Relaxed structures: amorphous Si55Y36Al9 oxide

A learned potential made each cell by melting and quenching, and set its density. DFT then relaxed only the atoms.

A cell of the glass (Al2O50Si16Y10), relaxed in r2SCAN:
78
Lattice="10.2535 0 0 0 10.2535 0 0 0 10.2535" pbc="T T T"
Y 0.828 0.592 0.153
O 0.331 7.13 1.094
O 6.12 5.051 1.201
O 2.31 1.856 1.264
O 9.661 2.105 1.278
Si 6.263 3.438 1.277
Y 8.58 5.809 1.396
Y 4.502 6.429 1.376
O 4.401 0.15 1.512
Y 0.979 3.778 1.54
O 6.937 7.656 1.532
O 4.889 2.622 1.559
O 7.357 0.672 1.735
O 9.989 9.594 1.845
Si 3.734 1.493 2.033
O 3.126 4.674 2.087
Si 8.352 1.848 2.208
O 7.499 3.258 2.365
Si 0.336 8.205 2.402
O 9.953 4.836 2.848
O 1.82 8.2 2.986
Y 7.822 9.206 3.073
O 9.339 7.476 3.222
Si 3.632 4.782 3.63
O 3.443 1.676 3.676
O 3.782 6.41 3.722
O 8.685 1.323 3.755
O 5.165 4.267 3.854
O 0.889 2.064 3.989
Al 2.682 7.636 4.407
O 6.348 8.788 4.525
O 2.604 3.974 4.608
Si 9.977 1.155 4.738
Si 2.345 2.344 4.688
Y 9.732 5.81 4.889
O 0.004 9.859 4.95
O 7.417 5.251 5.136
Si 6.124 4.294 5.172
O 3.722 8.742 5.271
O 1.368 6.966 5.366
O 6.466 2.759 5.599
Si 5.253 9.103 5.638
O 5.349 0.414 6.092
O 9.828 1.847 6.237
O 8.986 7.419 6.22
O 2.155 1.91 6.258
O 5.112 4.899 6.368
Y 0.49 8.501 6.656
Si 6.014 1.698 6.779
O 5.671 8.173 7.032
Y 7.463 6.411 7.238
Si 0.858 1.564 7.279
O 9.302 4.913 7.348
O 4.906 2.575 7.691
O 7.209 1.422 7.807
Si 5.255 4.156 7.837
O 0.933 0.06 7.859
O 1.847 5.016 8.047
O 3.422 7.313 7.962
O 6.791 4.459 8.166
Si 4.665 8.333 8.362
Y 8.469 3.069 8.549
Al 0.203 5.374 8.549
O 0.461 2.368 8.643
Si 3.021 5.884 8.639
O 0.519 7.164 8.724
O 4.453 9.829 8.763
O 4.303 4.927 8.91
O 7.932 6.762 9.528
O 5.385 7.507 9.662
O 7.261 9.373 9.689
Y 5.853 0.692 10.108
O 9.92 4.701 10.131
Si 1.308 7.532 10.095
O 6.881 2.766 10.192
O 2.598 6.421 10.189
Si 6.982 7.9 10.155
O 1.838 8.991 10.244

A cell of the glass (Al3O53Si16Y11), relaxed in r2SCAN:
83
Lattice="10.45 0 0 0 10.45 0 0 0 10.45" pbc="T T T"
Si 8.409 2.116 0.098
O 5.606 10.106 0.185
Y 2.096 5.961 0.28
O 3.233 9.102 0.392
O 9.179 0.836 0.722
Si 4.837 8.815 0.679
O 5.508 5.083 0.843
Y 0.923 1.621 0.949
O 5.044 2.431 1.068
O 7.744 2.981 1.302
Si 4.65 3.908 1.623
O 3.034 4.219 1.613
Y 9.226 4.712 1.707
O 2.536 7.117 1.989
O 0.809 10.243 2.13
O 5.043 8.397 2.253
O 0.036 3.028 2.416
O 7.001 9.95 2.622
O 9.465 7.555 2.708
Y 9.142 9.867 2.663
Y 6.597 1.9 2.949
O 2.281 1.602 3.064
O 5.229 3.901 3.147
O 0.452 5.389 3.158
Si 1.738 0.125 3.435
Si 2.695 7.849 3.387
Si 6.127 8.827 3.398
O 2.908 9.469 3.508
Y 1.978 3.688 3.65
O 8.573 1.372 3.715
O 8.172 4.082 3.758
Si 10.438 6.817 3.762
Al 9.458 2.846 3.888
O 6.872 7.487 4.041
O 1.282 7.682 4.21
O 3.818 7.137 4.348
O 0.673 0.063 4.692
O 5.619 9.689 4.67
Y 6.345 4.864 4.804
O 8.812 9.274 5.013
O 0.281 3.072 5.095
O 9.657 6.649 5.215
O 5.935 2.454 5.258
Al 8.172 7.647 5.262
O 3.349 3.338 5.474
Si 10.025 10.02 5.827
O 3.935 0.716 5.855
Si 4.458 2.251 5.995
Si 3.919 7.056 5.976
Si 5.028 9.959 6.163
O 4.867 5.778 6.292
O 9.433 0.963 6.485
O 2.501 6.515 6.591
O 4.372 8.504 6.581
Al 0.13 2.337 6.663
O 7.506 6.944 6.716
O 7.28 4.31 6.791
O 0.171 9.031 6.92
Y 7.46 2.036 7.105
O 6.092 0.19 7.179
Y 0.515 6.985 7.31
O 1.587 1.738 7.377
Y 3.241 4.511 7.479
O 4.699 2.663 7.583
Si 7.593 5.643 7.667
O 9.617 3.247 7.768
O 1.18 4.768 8.322
O 9.131 5.635 8.307
O 3.199 10.195 8.476
Si 2.119 1 8.665
Si 10.127 4.376 8.959
O 6.593 5.67 8.955
O 1.701 7.76 9.178
O 7.343 1.917 9.324
O 3.89 5.48 9.34
Si 2.303 9.197 9.532
Y 5.068 1.373 9.582
O 1.139 10.426 9.598
O 2.683 2.017 9.781
Si 5.334 5.943 9.928
O 9.707 3.126 10.149
O 5.265 7.511 10.262
O 0.018 5.338 10.428

A cell of the glass (Al3O53Si16Y11), relaxed in r2SCAN:
83
Lattice="10.45 0 0 0 10.45 0 0 0 10.45" pbc="T T T"
O 3.069 0.354 0.125
O 7.669 4.598 0.104
Si 1.426 0.66 0.429
O 2.404 5.09 0.447
Si 7.746 3.017 0.478
O 3.668 8.181 0.489
O 9.586 8.465 0.465
Al 8.461 6.191 0.643
Si 3.892 4.484 0.729
O 10.157 5.746 0.742
Y 4.974 1.715 0.813
O 4.934 5.735 0.833
O 9.217 2.577 0.883
Y 0.639 3.712 0.897
Y 1.648 7.151 0.964
O 1.161 9.673 1.48
O 1.396 1.682 1.741
O 6.868 2.516 1.768
Y 5.55 7.628 1.79
Si 10.068 9.286 1.836
O 3.706 3.324 1.866
O 7.933 6.678 2.278
O 9.056 10.401 2.295
O 2.696 7.014 2.849
O 10.21 8.014 2.854
O 4.553 0.985 3.016
Y 8.643 1.836 3.08
O 10.266 3.468 3.2
Si 8.966 7.12 3.439
Y 2.652 2.104 3.552
O 5.219 6.551 3.63
O 5.665 9.089 3.644
Si 3.629 6.523 4.026
Si 5.299 0.103 4.175
O 9.783 5.926 4.219
O 3.328 4.914 4.332
Si 9.922 4.333 4.518
O 8.223 7.906 4.609
O 6.807 0.823 4.651
O 1.276 1.056 4.849
O 8.469 3.774 5.08
O 9.228 0.326 5.344
O 4.407 0.098 5.543
O 4 2.727 5.474
O 0.737 4.168 5.523
O 3.631 7.329 5.464
Y 6.06 7.466 5.567
Si 4.069 4.33 5.663
O 5.588 4.878 5.82
Si 7.704 0.286 5.954
Si 0.345 0.418 5.979
Al 7.316 4.573 6.211
O 0.742 9.316 6.381
Y 9.482 7.602 6.457
O 7.149 9.332 6.542
O 7.876 6.162 6.591
Al 4.069 1.397 6.69
Si 1.405 4.827 6.864
O 3.058 4.792 6.88
O 0.913 6.365 6.951
O 7.765 1.335 7.196
Y 2.457 8.135 7.199
O 0.16 1.37 7.305
O 2.648 1.628 7.599
O 6.985 3.78 7.768
O 5.319 1.608 7.874
O 5.654 7.203 7.875
Si 6.762 2.211 8.114
O 0.968 3.808 8.053
Si 1.281 2.18 8.179
O 9.1 8.687 8.394
O 3.779 9.289 8.451
Y 6.755 8.777 8.765
Y 5.972 5.466 9.216
O 1.162 7.997 9.227
Si 10.298 8.909 9.471
O 7.086 2.088 9.722
O 1.302 2.112 9.821
O 0.342 10.429 9.757
O 4.652 3.634 9.987
Si 3.933 9.487 10.033
O 7.164 7.13 10.228
O 5.498 9.921 10.392

A cell of the glass (Al2O50Si16Y10), relaxed in r2SCAN:
78
Lattice="10.2535 0 0 0 10.2535 0 0 0 10.2535" pbc="T T T"
O 8.58 2.163 0.014
O 3.682 1.055 0.147
Al 0.809 5.806 0.255
O 7.281 7.25 0.399
O 1.371 4.116 0.578
O 1.466 7.492 0.684
O 9.308 0.006 1.361
O 4.558 4.484 1.428
Si 9.056 1.595 1.533
O 9.793 5.878 1.501
O 1.902 9.985 1.579
Si 3.069 0.844 1.654
O 4.148 7.504 1.68
O 0.101 2.436 1.999
Si 1.418 3.387 2.03
Y 6.085 6.402 1.987
O 2.69 2.325 2.187
O 7.937 1.816 2.646
O 4.033 0.189 2.8
Y 2.328 8.052 2.779
Si 9.462 6.575 2.875
O 0.104 7.917 3.118
O 6.737 4.612 3.19
O 7.897 7.128 3.15
O 1.795 4.339 3.293
Al 7.103 2.978 3.607
O 5.492 2.212 3.654
Y 4.129 4.11 3.69
Y 8.487 9.363 3.654
Si 5.179 0.621 3.9
O 6.365 9.838 3.859
O 9.604 5.519 4.109
O 9.944 0.391 4.498
O 3.011 6.531 4.487
O 5.359 5.759 5.004
Y 7.66 5.758 5.143
O 7.719 3.275 5.281
O 4.452 0.615 5.41
Y 1.105 5.373 5.408
O 3.541 3.1 5.559
Si 4.181 6.688 5.669
O 8.555 8.089 5.717
O 1.854 1.083 5.827
Si 0.289 0.732 5.908
O 0.906 7.415 6.012
Si 3.336 1.628 6.113
O 4.696 8.123 6.108
O 7.357 0.825 6.269
Si 8.097 2.21 6.453
O 9.774 2.06 6.577
Si 9.921 8.225 6.597
O 9.319 5.336 6.721
O 3.531 5.82 6.952
O 0.047 9.781 6.987
Y 5.774 9.825 7.164
O 1.609 4.09 7.448
O 3.646 1.207 7.709
O 7.923 2.891 7.971
Si 2.838 4.909 8.111
Si 9.063 6.104 8.108
O 7.426 6.26 8.156
O 9.644 7.654 8.174
Y 0.069 3.13 8.717
O 5.592 8.201 8.762
O 6.506 0.827 8.925
Si 2.792 0.745 9.049
O 3.859 3.933 8.953
O 2.543 9.391 9.044
O 1.279 1.336 9.212
O 2.242 5.964 9.192
Si 7.18 2.192 9.308
O 9.802 5.27 9.268
Si 6.509 6.99 9.293
O 5.327 5.877 9.741
Y 3.562 7.609 9.845
O 6.228 3.335 9.962
Si 4.932 4.289 10.132
Y 0.505 9.328 10.202

A cell of the glass (Al3O53Si16Y11), relaxed in r2SCAN:
83
Lattice="10.45 0 0 0 10.45 0 0 0 10.45" pbc="T T T"
Si 7.424 1.572 0.016
Si 8.947 4.17 0.001
O 2.03 1.656 0.103
O 6.277 8.498 0.176
O 8.03 0.114 0.279
Si 1.115 5.387 0.404
O 5.623 4.323 0.51
Si 2.305 0.236 0.729
O 2.513 4.538 0.699
Si 7.458 9.187 0.983
O 3.872 10.331 1.041
O 6.666 2.065 1.405
Y 0.719 8.137 1.44
O 8.601 4.364 1.521
O 8.827 8.413 1.459
Si 5.859 3.478 1.826
O 0.489 5.877 1.831
O 2.865 7.493 1.767
O 1.385 0.081 2.108
O 4.414 2.824 2.327
Al 2.875 3.755 2.307
O 6.923 9.551 2.507
Y 5.032 0.416 2.885
O 1.811 2.631 3.11
O 6.37 4.289 3.155
Y 9.356 5.412 3.25
Si 3.235 6.799 3.171
Al 8.331 8.569 3.336
O 2.805 5.2 3.41
O 4.808 6.88 3.425
Si 1.671 1.036 3.476
O 7.72 6.899 3.552
O 10.187 8.231 3.568
Al 6.236 5.998 3.749
O 3.096 0.391 3.992
O 2.372 7.751 4.318
O 0.458 0.852 4.475
O 6.364 1.236 4.529
O 9.802 3.893 4.701
Si 0.727 7.751 4.795
O 8.104 9.611 4.855
O 0.41 6.198 4.958
O 5.306 9.47 4.994
Si 6.665 10.267 5.316
Y 1.635 4.355 5.396
O 6.319 5.389 5.398
Y 6.001 3.143 5.594
O 3.541 3.075 5.652
Y 3.276 9.427 5.874
O 0.666 8.823 6.003
Y 9.667 0.464 6.093
O 8.121 2.518 6.233
Si 9.295 3.619 6.216
O 4.549 6.868 6.616
O 2.509 0.767 6.82
O 6.951 0.049 6.938
Si 3.393 2.094 6.938
O 0.215 3.005 6.883
O 8.862 4.998 6.944
Si 5.824 5.883 6.865
O 4.999 1.66 7.115
O 2.31 5.52 7.106
O 5.439 4.457 7.539
Si 3.258 6.674 7.632
O 6.966 6.657 7.672
O 2.667 8.175 7.703
Si 5.792 0.517 8.022
O 10.356 0.246 8.124
Si 8.446 6.097 8.081
O 9.405 7.344 8.174
O 2.881 2.881 8.257
Y 0.611 8.597 8.364
O 4.787 9.806 8.399
Y 0.811 2.091 8.846
O 3.92 6.412 9.112
O 6.357 1.428 9.251
Y 4.192 4.278 9.403
O 8.282 5.247 9.464
O 8.608 2.603 9.996
O 1.116 6.773 10.03
O 0.148 4.205 10.149
Y 4.209 8.478 10.098
O 1.77 9.41 10.284

A cell of the glass (Al2O50Si16Y10), relaxed in r2SCAN:
78
Lattice="10.2535 0 0 0 10.2535 0 0 0 10.2535" pbc="T T T"
Y 2.631 5.146 0.04
O 3.229 9.294 0.281
Y 3.32 1.221 0.503
Al 10.048 1.341 0.518
Si 5.627 3.7 0.634
Y 5.005 7.291 0.576
O 8.788 0.112 0.684
O 9.184 2.768 1.064
O 0.736 5.608 1.308
O 4.313 3.102 1.378
O 5.323 0.671 1.542
O 1.247 1.027 1.527
O 9.275 7.855 1.513
O 3.471 6.256 1.715
O 6.961 9.015 1.843
O 6.711 3.7 1.923
Si 8.622 9.226 1.89
Si 8.325 3.353 2.295
Si 5.638 9.656 2.527
O 4.651 8.432 2.617
O 8.955 4.766 2.784
Si 0.255 5.288 2.818
Si 1.732 0.646 3.089
O 3.083 1.575 3.338
Y 5.182 2.406 3.307
O 1.957 9.368 3.33
O 8.964 9.876 3.311
Y 2.794 7.358 3.407
O 8.127 2.287 3.509
O 1.221 4.201 3.489
O 0.378 6.623 3.829
O 5.768 0.214 3.983
O 0.699 1.422 4.108
Al 9.222 1.061 4.217
O 4.234 3.636 4.787
Y 2.059 3.055 4.951
O 6.018 5.655 5.04
O 3.381 6.086 5.09
O 8.319 6.963 5.119
Si 9.949 6.926 5.324
O 5.988 8.282 5.312
Si 5.676 9.835 5.517
Si 4.534 5.087 5.581
Si 6.811 6.918 5.648
O 9.15 0.993 5.963
O 0.212 8.254 6.022
O 4.214 10.187 6.112
O 0.076 5.574 6.18
O 6.714 0.327 6.433
Si 7.878 1.4 6.897
O 7.301 2.867 6.851
O 4.715 4.724 7.124
O 2.425 1.554 7.161
O 0.764 3.393 7.299
O 6.749 6.781 7.285
Si 3.535 0.346 7.533
Si 0.059 4.893 7.657
Y 10.167 9.522 7.736
O 2.557 9.367 7.96
Y 6.62 4.464 8.158
O 8.297 0.804 8.344
Si 1.533 2.365 8.321
O 8.858 4.905 8.322
O 8.668 8.162 8.439
O 4.456 0.845 8.745
Si 7.173 7.625 8.652
O 1.01 5.537 8.782
O 0.582 1.29 9.114
O 6.091 8.732 9.114
O 3.328 7.064 9.327
O 0.876 8.319 9.444
Si 2.487 8.448 9.373
O 2.451 2.982 9.481
Y 6.674 0.524 9.73
O 6.326 2.778 9.765
O 7.216 6.534 9.841
Y 9.631 6.664 10.037
O 5.145 5.041 10.154
